Relaxed surfaces of Mo2O5 (I-4)

Miller indices refer to the conventional cell with roughly a = 15.5 Å, c = 3.8 Å. A slab's termination, or an adsorbate's site, needn't be the most stable one. Unless it was free, the lattice is the bulk crystal's, which may come from another functional.

A (110) slab (20 Mo and 50 O atoms, net moment 1.3 μB), relaxed in r2SCAN:
70
Lattice="3.7866 0 0 0 21.9672 0 0 0 25.5641" pbc="T T F"
O 1.895 21.94 7.097
O 1.885 8.013 7.432
O 1.9 15.246 7.539
O 3.778 3.762 7.573
Mo 3.783 21.768 7.603
O 0.002 19.995 8.048
O 1.896 17.901 8.684
O 3.78 6.535 8.765
Mo 1.887 7.133 8.845
O 1.887 11.745 8.931
Mo 3.782 4.479 9.089
Mo 1.901 15.792 9.114
Mo 0.001 18.413 9.084
O 1.887 5.072 9.187
O 3.786 0.546 9.252
O 0.006 16.35 9.311
O 1.89 14.226 10.04
O 3.778 3.043 10.202
O 1.885 8.197 10.311
Mo 1.886 12.351 10.475
O 3.781 19.161 10.683
Mo 3.783 1.29 10.998
O 3.779 12.519 11.092
O 3.784 5.488 11.309
O 1.914 16.757 11.295
O 1.888 10.594 11.407
O 1.888 1.483 11.495
O 3.781 21.546 11.787
Mo 1.882 8.944 12.081
O 0.01 15.044 12.462
Mo 3.771 19.858 12.484
O 3.781 8.915 12.61
O 1.89 7.008 12.75
O 1.89 3.975 12.814
Mo 2.849 5.492 12.782
O 1.886 13.124 12.755
Mo 1.017 16.475 12.782
O 1.886 19.826 12.809
O 3.781 2.068 12.955
Mo 3.771 13.092 13.08
O 0.01 17.907 13.103
Mo 1.882 2.039 13.483
O 3.781 11.404 13.777
O 1.888 9.501 14.069
O 1.888 0.389 14.157
O 3.784 5.495 14.255
O 1.914 16.193 14.269
O 3.779 20.431 14.472
Mo 3.783 9.693 14.566
O 3.781 13.79 14.881
Mo 1.886 20.599 15.089
O 1.885 2.786 15.253
O 3.778 7.94 15.362
O 1.89 18.725 15.524
O 3.786 10.437 16.312
O 0.006 16.6 16.253
O 1.887 5.912 16.378
Mo 3.782 6.504 16.475
Mo 0.001 14.537 16.481
Mo 1.901 17.158 16.45
O 1.887 21.205 16.633
Mo 1.887 3.85 16.719
O 3.78 4.448 16.799
O 1.896 15.05 16.88
O 0.002 12.956 17.516
O 3.778 7.221 17.991
Mo 3.783 11.183 17.961
O 1.9 17.705 18.025
O 1.885 2.97 18.132
O 1.895 11.011 18.467

A (110) slab (10 Mo and 25 O atoms, net moment 2.6 μB), relaxed in r2SCAN with the first 15 atoms held:
35
Lattice="3.7866 0 0 1.8933 10.9836 0 0 0 26.5893" pbc="T T F"
O 3.792 9.14 10.926
Mo 3.798 7.463 11.503
O 1.907 6.966 11.704
O 1.888 0.766 12.004
O 3.803 5.363 12.235
Mo 1.919 4.855 12.278
O 1.891 3.247 13.029
O 3.788 8.114 13.406
Mo 1.882 1.342 13.681
O 3.773 1.544 14.178
O 1.914 5.7 14.189
O 3.767 10.579 14.402
Mo 3.761 8.865 15.015
O 3.765 4.03 15.443
O 1.877 8.908 15.523
O 3.795 7.084 6.798
O 1.902 5.405 8
Mo 3.795 5.973 8.052
O 3.795 3.815 8.318
Mo 1.9 3.467 8.869
O 1.9 1.68 9.247
O 3.798 6.766 9.672
O 1.896 10.882 10.076
Mo 1.896 0.018 10.278
O 1.913 4.2 10.528
Mo 4.72 5.535 15.676
O 1.873 2.083 15.848
O 3.769 7.05 15.9
Mo 3.759 2.294 16.431
O 3.763 0.512 17.122
O 1.894 5.346 17.053
O 3.769 9.511 17.071
Mo 1.877 9.742 17.515
O 3.77 3.016 17.92
O 1.877 9.499 19.161

A (130) slab (30 Mo and 75 O atoms, net moment 1.8 μB), relaxed in r2SCAN with the first 45 atoms held:
105
Lattice="3.7866 0 0 1.8933 24.5608 0 0 0 29.1768" pbc="T T F"
O 1.91 3.868 11.545
O 3.773 24.145 11.575
O 3.8 5.539 11.787
Mo 1.905 6.074 11.829
O 1.899 7.832 12.063
Mo 1.893 9.824 12.202
O 3.787 9.824 12.202
O 1.899 11.816 12.342
Mo 1.905 13.574 12.575
O 3.8 14.109 12.617
O 1.88 20.064 12.83
O 1.91 15.78 12.859
Mo 3.812 16.253 13.048
O 3.785 18.028 13.096
O 1.877 23.904 13.246
O 3.808 3.296 13.443
Mo 3.775 20.023 13.364
O 3.767 21.908 13.5
Mo 3.761 23.715 13.719
O 1.872 1.241 13.818
O 1.895 5.805 13.823
O 1.888 9.684 14.194
O 1.912 13.438 14.461
Mo 2.84 2.456 14.658
O 3.806 16.034 14.855
O 3.781 19.788 15.122
O 1.872 3.671 15.498
O 3.788 23.667 15.494
Mo 1.868 5.757 15.598
O 1.874 7.564 15.816
O 3.808 1.615 15.874
Mo 1.882 9.449 15.952
O 3.77 5.568 16.071
O 1.891 11.444 16.22
Mo 1.919 13.219 16.268
O 3.773 9.408 16.487
O 3.803 13.692 16.457
O 1.907 15.363 16.699
Mo 3.798 15.898 16.741
O 3.792 17.656 16.975
O 1.893 19.648 17.114
Mo 3.787 19.648 17.114
O 3.792 21.64 17.254
Mo 3.798 23.398 17.488
O 1.907 23.933 17.53
O 1.804 0.103 7.016
O 1.886 4.579 7.21
O 3.732 2.226 7.335
Mo 3.588 0.421 7.471
O 3.789 6.215 7.609
Mo 3.774 4.119 7.748
O 1.897 8.294 7.738
Mo 1.896 6.494 8.098
O 3.792 10.115 8.221
O 1.898 12.005 8.345
O 3.79 13.929 8.432
Mo 1.903 10.142 8.474
O 3.799 17.9 8.522
Mo 1.883 13.844 8.824
O 1.9 15.816 8.756
O 1.888 20.574 8.88
O 5.645 24.483 9.199
O 3.818 3.762 9.518
Mo 2.82 17.129 9.659
O 1.9 6.288 9.842
O 1.897 9.929 10.202
O 1.901 18.408 10.507
Mo 1.878 20.469 10.545
O 1.898 13.721 10.552
O 3.798 16.342 10.94
O 1.878 22.3 10.896
O 3.777 20.318 11.111
Mo 1.88 24.16 11.091
O 3.787 1.626 11.267
Mo 3.812 3.393 11.384
O 1.909 1.004 17.837
O 1.878 5.36 17.768
Mo 3.809 1.539 17.948
O 3.782 3.275 17.978
O 1.881 9.189 18.195
Mo 3.773 5.357 18.366
O 3.77 7.212 18.392
O 1.909 13.144 18.385
Mo 3.768 9.036 18.77
O 3.793 11.087 18.785
O 3.79 15.75 18.775
O 3.792 19.499 19.106
O 3.799 23.081 19.454
Mo 4.72 12.345 19.657
O 3.807 1.315 19.837
O 3.769 5.032 19.997
O 3.777 8.929 20.426
Mo 3.776 15.597 20.497
O 3.793 13.638 20.589
O 1.914 11.551 20.773
Mo 3.802 19.262 20.836
O 1.898 15.509 20.862
O 1.903 19.287 21.03
O 3.794 17.41 21.064
Mo 3.802 22.83 21.197
Mo 3.803 0.816 21.602
O 1.909 0.246 21.713
O 3.795 21.035 21.656
O 1.909 23.241 21.699
O 3.8 2.068 22.7

A (101) slab (30 Mo and 75 O atoms, net moment 4.7 μB), relaxed in r2SCAN with the first 37 atoms held:
105
Lattice="11.1461 0 0 0.3221 11.141 0 0 0 25.4199" pbc="T T F"
O 6.867 1.326 10.772
O 5.621 3.814 10.969
O 11.147 10.828 11.2
O 5.211 6.709 11.389
O 3.963 9.194 11.601
O 8.776 5.031 11.766
Mo 6.044 8.569 11.846
O 7.625 7.779 12.017
O 1.199 3.603 12.144
Mo 5.252 5.102 12.119
Mo 9.499 7.081 12.236
O 6.647 10.241 12.242
O 4.967 1.584 12.429
O 11.22 6.318 12.415
Mo 1.762 5.665 12.605
O 10.069 8.719 12.607
Mo 7.035 0.8 12.663
O 3.646 4.779 12.78
O 8.686 0.184 12.853
O 2.507 7.234 12.974
Mo 10.825 10.516 13.039
O 7.676 2.658 13.1
O 1.497 9.709 13.215
O 6.529 5.106 13.339
Mo 3.151 9.095 13.393
O 0.111 1.171 13.481
Mo 8.411 4.218 13.522
O 5.221 8.312 13.617
O 10.101 3.566 13.7
O 3.863 10.798 13.799
Mo 0.679 2.806 13.865
O 8.979 6.284 13.96
O 2.556 2.111 14.065
Mo 4.147 1.33 14.183
O 1.4 4.855 14.344
O 6.224 0.701 14.451
O 4.978 3.189 14.648
O 6.335 4.791 6.687
O 6.107 7.572 7.211
O 0.46 0.404 7.643
Mo 5.898 5.886 7.884
O 4.089 5.718 8.232
O 9.382 5.769 8.212
Mo 6.549 9.231 8.228
O 4.637 9.7 8.168
O 8.326 8.432 8.331
O 7.18 10.911 8.275
O 0.761 6.873 8.424
O 1.782 4.259 8.637
Mo 9.987 7.723 8.612
O 10.765 9.368 8.785
O 5.585 2.193 8.886
Mo 2.312 6.171 8.932
O 9.287 0.766 9.05
Mo 7.574 1.497 8.998
Mo 11.03 0.039 9.185
O 8.264 3.289 9.318
O 6.976 5.685 9.281
O 3.064 7.87 9.396
O 2.09 10.359 9.583
Mo 8.985 4.883 9.731
Mo 3.635 9.601 9.72
O 0.619 1.81 9.859
O 10.669 4.205 10.027
O 6.171 8.841 9.973
O 4.177 0.242 10.168
Mo 1.232 3.425 10.165
O 9.646 6.956 10.323
Mo 4.736 1.91 10.438
O 3.161 2.723 10.379
O 2.082 5.583 10.696
O 10.493 10.236 14.922
O 4.665 6.036 15.126
O 3.05 8.587 15.2
O 8.13 4.274 15.391
Mo 5.485 7.952 15.539
O 7.056 7.182 15.723
O 0.558 2.901 15.765
Mo 4.691 4.438 15.873
O 6.003 9.635 15.852
Mo 8.957 6.476 15.981
O 4.241 0.972 16.051
O 10.674 5.757 16.104
Mo 6.386 0.257 16.413
Mo 1.179 4.992 16.377
O 3.094 4.161 16.541
O 9.483 8.145 16.553
Mo 10.272 9.918 16.648
O 8.324 10.682 16.604
O 6.987 1.982 16.838
O 0.852 9.14 16.85
O 1.933 6.61 16.896
Mo 2.565 8.436 17.002
Mo 7.866 3.633 17.136
O 4.524 7.793 17.064
O 5.916 4.376 17.17
O 8.433 5.553 17.445
Mo 0.141 2.103 17.482
O 9.491 2.894 17.47
Mo 3.419 0.104 17.635
O 10.489 0.327 17.581
O 1.984 1.189 17.646
O 0.813 4.029 17.85
O 5.302 0.033 18.001
O 3.06 9.678 18.371

A (120) slab (30 Mo and 75 O atoms, net moment 7.1 μB), relaxed in r2SCAN with the first 37 atoms held:
105
Lattice="3.7866 0 0 0 34.7339 0 0 0 25.023" pbc="T T F"
O 1.912 7.371 10.763
O 0.019 9.997 10.786
O 1.888 3.617 11.03
O 0.021 31.921 11.19
O 1.895 34.459 11.211
O 3.77 27.98 11.553
O 3.773 24.12 11.684
O 1.872 29.939 11.852
Mo 1.868 27.86 12.048
O 1.874 26.04 12.088
O 1.891 22.142 12.236
Mo 1.882 24.155 12.22
O 1.907 18.194 12.317
O 0.016 19.883 12.32
O 0.005 15.886 12.368
Mo 0.012 17.659 12.351
Mo 1.919 20.378 12.44
Mo 0 13.894 12.511
O 1.893 13.894 12.511
Mo 2.84 31.261 12.511
Mo 1.919 7.41 12.583
O 0.016 7.905 12.703
O 1.907 9.594 12.706
Mo 0.012 10.129 12.672
O 0.005 11.902 12.655
Mo 1.882 3.633 12.803
O 1.891 5.646 12.787
O 1.874 1.748 12.935
Mo 1.868 34.662 12.975
O 1.872 32.582 13.171
O 3.773 3.668 13.338
O 3.77 34.542 13.469
O 1.895 28.063 13.812
O 0.021 30.601 13.833
O 1.888 24.171 13.993
O 0.019 17.791 14.237
O 1.912 20.417 14.26
O 0.008 31.695 7.26
O 3.772 27.894 7.579
O 1.908 21.374 7.748
O 3.774 24.085 7.724
O 1.898 17.419 8.215
O 0.01 19.344 8.268
O 0.01 11.606 8.443
O 1.903 13.564 8.398
O 0.005 15.514 8.519
O 0.013 7.753 8.588
Mo 3.772 17.402 8.624
O 1.907 9.417 8.691
O 1.901 5.413 8.801
Mo 0.015 13.676 8.772
O 0.005 3.434 8.907
Mo 1.906 7.223 8.944
Mo 0.02 31.681 8.933
Mo 0.014 9.919 9.001
Mo 0.921 20.776 8.977
O 0.011 33.966 9.012
O 1.902 1.481 9.144
Mo 1.898 3.449 9.159
Mo 3.776 27.92 9.24
O 1.905 32.24 9.204
O 3.785 29.937 9.318
Mo 3.767 24.21 9.381
Mo 1.904 34.406 9.363
O 3.772 26.044 9.532
O 0.007 22.163 9.642
O 1.88 27.954 9.859
O 1.882 24.116 9.967
O 1.907 20.173 10.347
O 0.002 17.557 10.357
O 0.005 13.68 10.511
O 0.005 14.108 14.512
O 1.907 7.615 14.676
O 0.002 10.231 14.666
O 1.882 3.672 15.056
O 1.88 34.568 15.164
O 0.007 5.625 15.381
O 3.772 1.744 15.491
Mo 3.767 3.578 15.642
Mo 1.904 28.116 15.66
O 3.785 32.585 15.705
O 1.905 30.282 15.819
Mo 3.776 34.602 15.783
Mo 1.898 24.339 15.864
O 1.902 26.307 15.879
Mo 0.921 7.012 16.046
Mo 0.014 17.869 16.022
O 0.011 28.556 16.011
Mo 1.906 20.565 16.079
O 0.005 24.354 16.116
Mo 0.02 30.841 16.09
O 1.901 22.375 16.222
Mo 0.015 14.112 16.251
O 1.907 18.371 16.332
Mo 3.772 10.386 16.398
O 0.013 20.035 16.435
O 0.005 12.274 16.504
O 1.903 14.224 16.625
O 0.01 16.182 16.58
O 0.01 8.444 16.755
O 1.898 10.369 16.808
O 3.774 3.703 17.299
O 1.908 6.414 17.275
O 3.772 34.628 17.444
O 0.008 30.827 17.763
